Relaxed point defects in Li2SnMg3P4 (P-3m1)

Each is one defect in a periodic cell, named by the atoms that it adds and removes. Nearby atoms may have rearranged, and its site needn't be the most stable one. Unless it was free, the lattice is the bulk crystal's, which may come from another functional.

Sn in place of one Li atom (Li11Mg18P24Sn7, charge +3), relaxed in r2SCAN:
60
Lattice="8.4156 0 -6.6281 -4.2078 7.2881 -6.6281 4.2078 7.2881 6.6281" pbc="T T T"
Mg 2.163 6.086 -9.065
Mg 4.136 9.672 -8.849
Mg 6.444 6.072 -8.733
P 4.267 4.911 -8.346
P 1.875 8.497 -8.189
P 6.309 8.505 -8.184
Li 6.312 3.639 -6.632
Li 4.448 7.204 -6.642
Sn -0.002 7.289 -6.633
Li 6.311 10.932 -6.632
Li 8.436 7.372 -6.417
P 4.169 2.554 -5.061
P -1.876 6.082 -5.075
P 1.951 6.126 -5.071
P 6.365 6.117 -5.059
P 6.312 13.358 -5.078
P -0.031 9.639 -4.971
P 4.231 9.779 -5
P 8.35 2.375 -4.917
P 8.483 9.754 -4.948
Mg 6.175 1.213 -4.523
Mg 4.202 4.99 -4.405
Mg 8.486 12.194 -4.415
Sn 8.384 4.817 -4.266
Mg 6.354 8.563 -4.329
Sn 4.224 12.188 -4.33
Mg -2.169 8.489 -4.197
Mg 2.153 8.563 -4.227
Sn 0.049 4.729 -4.116
Sn 4.153 2.557 -2.519
Mg 6.306 6.128 -2.351
Sn 8.445 9.759 -2.371
Mg 2.052 13.302 -2.408
Mg 10.476 6.013 -2.307
Sn -0.02 9.677 -2.305
Mg 4.243 9.752 -2.276
Mg 0.004 2.299 -2.234
Mg 2.022 6.127 -2.117
P 8.347 4.823 -1.688
P 4.17 4.916 -1.71
P 4.234 12.223 -1.666
P 2.252 1.162 -1.565
P 0.038 4.735 -1.576
P 10.465 8.459 -1.582
P 2.099 8.563 -1.567
P 6.362 8.56 -1.599
P -0.024 12.084 -1.635
Li 8.394 7.205 -0.219
Li 6.307 3.747 -0.053
Li 2.127 3.659 0.019
Li 4.206 7.282 -0.005
Li 12.375 7.388 0.009
Li 2.107 10.833 0.042
Li 6.285 10.92 -0.028
P 2.052 6.015 1.591
P 6.312 6.012 1.559
P 4.245 9.661 1.696
Mg 6.391 8.449 2.104
Mg 4.17 4.822 2.27
Mg 2.109 8.449 2.34

Sn in place of one Mg atom (Li12Mg17P24Sn7, charge +1, atomic moments summing to 0.5 μB), loosely relaxed in r2SCAN:
60
Lattice="8.4156 0 -6.6281 -4.2078 7.2881 -6.6281 4.2078 7.2881 6.6281" pbc="T T T"
Mg 4.193 9.786 -9.053
Mg 6.284 6.046 -8.762
Mg 2.083 6.084 -8.819
P 2.109 8.563 -8.265
P 6.261 8.549 -8.193
P 4.143 4.723 -8.116
Li 6.551 3.252 -6.661
Li 4.119 7.95 -6.698
Li -0.023 7.37 -6.615
Li 2.19 10.889 -6.581
Li 6.49 11.046 -6.542
Li 8.396 14.317 -6.524
Mg 4.145 4.826 -5.479
P 8.465 2.337 -5.084
P 4.311 2.408 -5.001
P 2.031 6.043 -4.981
P 6.205 6.149 -5.004
P 4.117 9.799 -4.972
P -2.134 6.012 -4.916
P -0.041 9.692 -4.905
P 8.416 9.707 -4.893
P 6.338 13.298 -4.941
Sn 8.514 4.862 -4.521
Mg 6.239 8.597 -4.442
Mg 6.374 1.155 -4.307
Mg -2.115 8.423 -4.255
Mg 2.043 8.468 -4.289
Sn -0.044 4.862 -4.184
Mg 8.419 12.102 -4.184
Sn 4.215 12.184 -4.223
Sn 4.27 2.549 -2.456
Sn 6.166 6.033 -2.432
Mg 10.533 6.081 -2.411
Mg 0.061 2.4 -2.256
Mg 2.189 5.993 -2.318
Sn 8.385 9.603 -2.311
Sn -0.043 9.726 -2.333
Mg 4.083 9.716 -2.336
Mg 2.098 13.408 -2.312
P 8.348 4.935 -1.769
P 2.239 1.283 -1.627
P 0.016 4.843 -1.598
P 6.199 8.449 -1.616
P 2.027 8.474 -1.604
P 10.505 8.469 -1.587
P -0.02 12.138 -1.619
P 4.167 12.133 -1.637
P 4.259 4.834 -1.331
Li 0.248 7.343 -0.002
Li 2.061 11.026 0.026
Li 5.86 10.978 -0.019
Li 2.088 3.289 0.117
Li 8.56 7.176 0.084
Li 4.014 7.533 0.063
P 6.408 6.102 1.62
P 2.238 6.163 1.585
P 4.236 9.759 1.661
Mg 4.284 4.863 2.196
Mg 6.38 8.539 2.277
Mg 2.14 8.551 2.349

One Li vacancy (Li23Mg36P48Sn12, charge -1), relaxed in r2SCAN:
119
Lattice="-12.6234 -7.2881 0 0 -14.5762 0 -8.4156 0 13.2562" pbc="T T T"
Li -10.514 -18.219 0
Li -8.416 -14.577 0.001
Li -4.224 -14.573 0.008
Li -10.516 -10.953 0.006
Li -6.312 -10.932 0
Li -4.208 -7.289 0
Li -0.001 -7.289 0
Li -6.312 -3.645 0
P -12.619 -19.314 1.537
P -10.421 -8.557 1.535
P -2.206 -1.267 1.541
P -10.53 -15.777 1.62
P -6.314 -15.801 1.613
P -8.404 -12.134 1.615
P -6.311 -8.516 1.62
P -2.086 -8.491 1.613
P -4.223 -4.843 1.615
P -12.622 -12.145 1.67
P -4.209 -12.143 1.671
P -8.412 -4.855 1.672
Mg -2.063 -13.38 2.137
Mg -12.626 -9.673 2.137
Mg -10.555 -6.096 2.143
Mg -8.427 -17.007 2.301
Mg -6.306 -13.368 2.3
Mg -10.515 -13.35 2.305
Mg -4.193 -9.717 2.301
Mg -6.317 -6.084 2.303
Mg -2.11 -6.061 2.3
Sn -12.62 -16.97 2.369
Sn -8.387 -9.734 2.368
Sn -4.24 -2.443 2.37
Sn -4.179 -12.165 4.245
Sn -12.627 -12.117 4.245
Sn -8.445 -4.88 4.246
Mg -12.62 -19.419 4.253
Mg -14.721 -15.781 4.34
Mg -10.52 -15.78 4.341
Mg -6.327 -15.801 4.338
Mg -8.405 -12.157 4.339
Mg -14.748 -8.512 4.254
Mg -10.51 -8.521 4.252
Mg -6.305 -8.52 4.343
Mg -4.225 -4.861 4.343
P -12.631 -9.714 4.95
P -10.529 -6.091 4.945
P -14.714 -20.658 4.951
P -8.432 -17.053 5.026
P -12.621 -17.004 4.965
P -6.272 -13.36 5.021
P -14.707 -13.334 5.015
P -10.548 -13.336 5.029
P -4.191 -9.761 5.019
P -8.415 -9.731 4.963
P -6.353 -6.078 5.023
P -4.22 -2.434 4.966
Li -14.708 -18.231 6.62
Li -12.605 -14.565 6.638
Li -6.311 -10.954 6.636
Li -14.729 -10.912 6.62
Li -10.52 -10.933 6.628
Li -12.624 -7.289 6.582
Li -8.434 -7.301 6.619
Li -4.208 -7.289 6.629
Li -10.519 -3.644 6.629
Li -6.331 -3.634 6.637
Li -4.208 -0.001 6.628
Li -8.416 -14.577 6.675
P -14.686 -15.788 8.235
P -16.849 -12.105 8.237
P -14.767 -8.505 8.235
P -10.492 -8.529 8.227
P -6.332 -8.532 8.242
P -12.608 -4.812 8.229
P -16.819 -19.431 8.289
P -10.509 -15.774 8.314
P -8.409 -12.152 8.306
P -12.625 -12.136 8.294
P -8.418 -4.861 8.291
P -6.325 -1.208 8.305
Mg -16.813 -17.004 8.914
Mg -14.735 -13.346 8.914
Mg -12.635 -9.709 8.917
Mg -14.712 -6.065 8.918
Mg -10.519 -6.085 8.915
Mg -6.319 -6.085 8.916
Sn -12.594 -16.985 9.012
Mg -6.291 -13.354 9
Mg -10.53 -13.345 9.005
Sn -16.86 -9.701 9.011
Sn -8.413 -9.748 9.011
Mg -8.419 -2.446 9.005
Sn -16.8 -19.423 10.885
Sn -12.653 -12.132 10.889
Sn -8.419 -4.896 10.887
Mg -18.929 -15.807 10.958
Mg -14.721 -15.783 10.955
Mg -16.847 -12.149 10.956
Mg -14.734 -8.497 10.956
Mg -10.525 -8.516 10.951
Mg -12.614 -4.859 10.953
Mg -10.484 -15.771 11.12
Mg -8.414 -12.193 11.116
Mg -18.975 -8.485 11.118
P -16.816 -17.024 11.641
P -12.627 -17.013 11.586
P -18.953 -13.376 11.644
P -14.729 -13.349 11.638
P -16.83 -9.723 11.585
P -12.636 -9.731 11.642
P -8.419 -9.721 11.586
P -14.726 -6.065 11.644
P -10.51 -6.087 11.637
P -18.834 -20.597 11.714
P -10.618 -13.308 11.722
P -8.418 -2.553 11.721
Li -10.526 -10.913 13.249
Li -16.816 -7.289 13.253
Li -10.533 -3.663 13.253

Mg in place of one Sn atom (Li24Mg37P48Sn11, charge -2), relaxed in r2SCAN:
120
Lattice="-12.6234 -7.2881 0 0 -14.5762 0 -8.4156 0 13.2562" pbc="T T T"
Li -10.521 -10.946 0.014
Li -6.294 -10.921 0.015
Li -8.431 -7.274 0.015
Li -10.628 -18.177 0.149
Li -8.642 -14.907 0.069
Li -0.188 -14.199 0.067
Li -3.79 -7.317 0.056
Li -12.589 -14.69 0.152
Li -2.016 -10.851 0.157
P -12.643 -19.435 1.587
P -10.5 -15.791 1.586
P -6.286 -15.804 1.589
P -8.403 -12.087 1.577
P -10.481 -8.526 1.577
P -6.358 -8.514 1.583
P -2.101 -8.475 1.584
P -4.199 -4.817 1.585
P -2.134 -1.219 1.596
P -12.609 -12.146 1.669
P -4.203 -12.129 1.67
P -8.425 -4.858 1.666
Mg -10.481 -13.386 2.243
Mg -6.314 -13.355 2.248
Mg -12.618 -9.709 2.249
Mg -4.195 -9.668 2.244
Mg -10.565 -6.082 2.242
Mg -6.307 -6.073 2.245
Mg -12.62 -17.001 2.3
Mg -8.428 -16.992 2.286
Mg -2.088 -13.351 2.292
Mg -2.103 -6.083 2.284
Sn -4.208 -2.423 2.34
Sn -8.416 -9.711 2.358
Mg -12.628 -19.366 4.209
Mg -14.669 -15.82 4.207
Mg -10.578 -15.825 4.207
Sn -12.612 -12.161 4.246
Sn -4.201 -12.13 4.247
Sn -8.436 -4.862 4.244
Mg -6.321 -15.797 4.306
Mg -8.424 -12.142 4.298
Mg -14.731 -8.495 4.309
Mg -10.517 -8.497 4.297
Mg -6.31 -8.509 4.298
Mg -4.201 -4.86 4.302
P -4.211 -2.432 4.932
P -14.739 -20.631 5.002
P -12.626 -17.005 4.958
P -8.433 -17.031 4.995
P -14.703 -13.365 4.991
P -10.534 -13.378 4.988
P -6.294 -13.353 4.979
P -12.625 -9.743 4.985
P -8.417 -9.717 4.953
P -4.19 -9.728 4.987
P -10.525 -6.057 4.981
P -6.332 -6.064 4.982
Li -14.508 -18.099 6.498
Li -10.73 -18.081 6.497
Li -12.629 -14.82 6.498
Li -8.443 -14.597 6.568
Li -4.206 -14.565 6.594
Li -14.721 -10.936 6.594
Li -10.524 -10.932 6.588
Li -6.304 -10.931 6.588
Li -8.416 -7.278 6.587
Li -4.173 -7.297 6.568
Li -12.629 -7.248 6.569
Li -6.319 -3.645 6.592
P -14.694 -15.776 8.243
P -10.529 -15.812 8.247
P -16.811 -12.111 8.239
P -8.417 -12.116 8.204
P -14.758 -8.492 8.242
P -10.498 -8.5 8.204
P -6.323 -8.507 8.21
P -12.642 -4.824 8.244
P -6.295 -1.235 8.232
P -16.856 -19.422 8.29
P -12.603 -12.115 8.29
P -8.4 -4.878 8.287
Mg -16.811 -16.998 8.886
Mg -10.524 -13.37 8.884
Mg -6.326 -13.374 8.914
Mg -14.693 -13.34 8.912
Mg -12.628 -9.688 8.917
Sn -8.412 -9.711 8.946
Mg -10.527 -6.053 8.883
Mg -6.286 -6.073 8.918
Mg -14.754 -6.047 8.913
Mg -8.415 -2.459 8.91
Sn -12.621 -17 8.996
Sn -16.829 -9.712 8.994
Sn -16.87 -19.427 10.879
Mg -18.94 -15.799 10.931
Sn -12.599 -12.114 10.88
Mg -8.422 -12.136 10.927
Mg -10.508 -8.502 10.927
Sn -8.403 -4.895 10.878
Mg -14.718 -15.765 10.954
Mg -10.504 -15.811 10.953
Mg -16.81 -12.159 10.992
Mg -18.959 -8.515 10.99
Mg -14.728 -8.476 10.993
Mg -12.651 -4.859 10.954
P -8.416 -9.719 11.533
P -18.938 -20.644 11.632
P -16.828 -17.021 11.602
P -12.625 -17.006 11.576
P -18.943 -13.369 11.641
P -10.533 -13.36 11.601
P -16.834 -9.718 11.57
P -12.615 -9.721 11.639
P -10.512 -6.064 11.596
P -14.658 -13.324 11.652
P -14.795 -6.034 11.656
P -8.418 -2.511 11.65
Li -14.735 -18.21 13.248
Li -12.612 -14.57 13.249
Li -10.519 -3.65 13.249
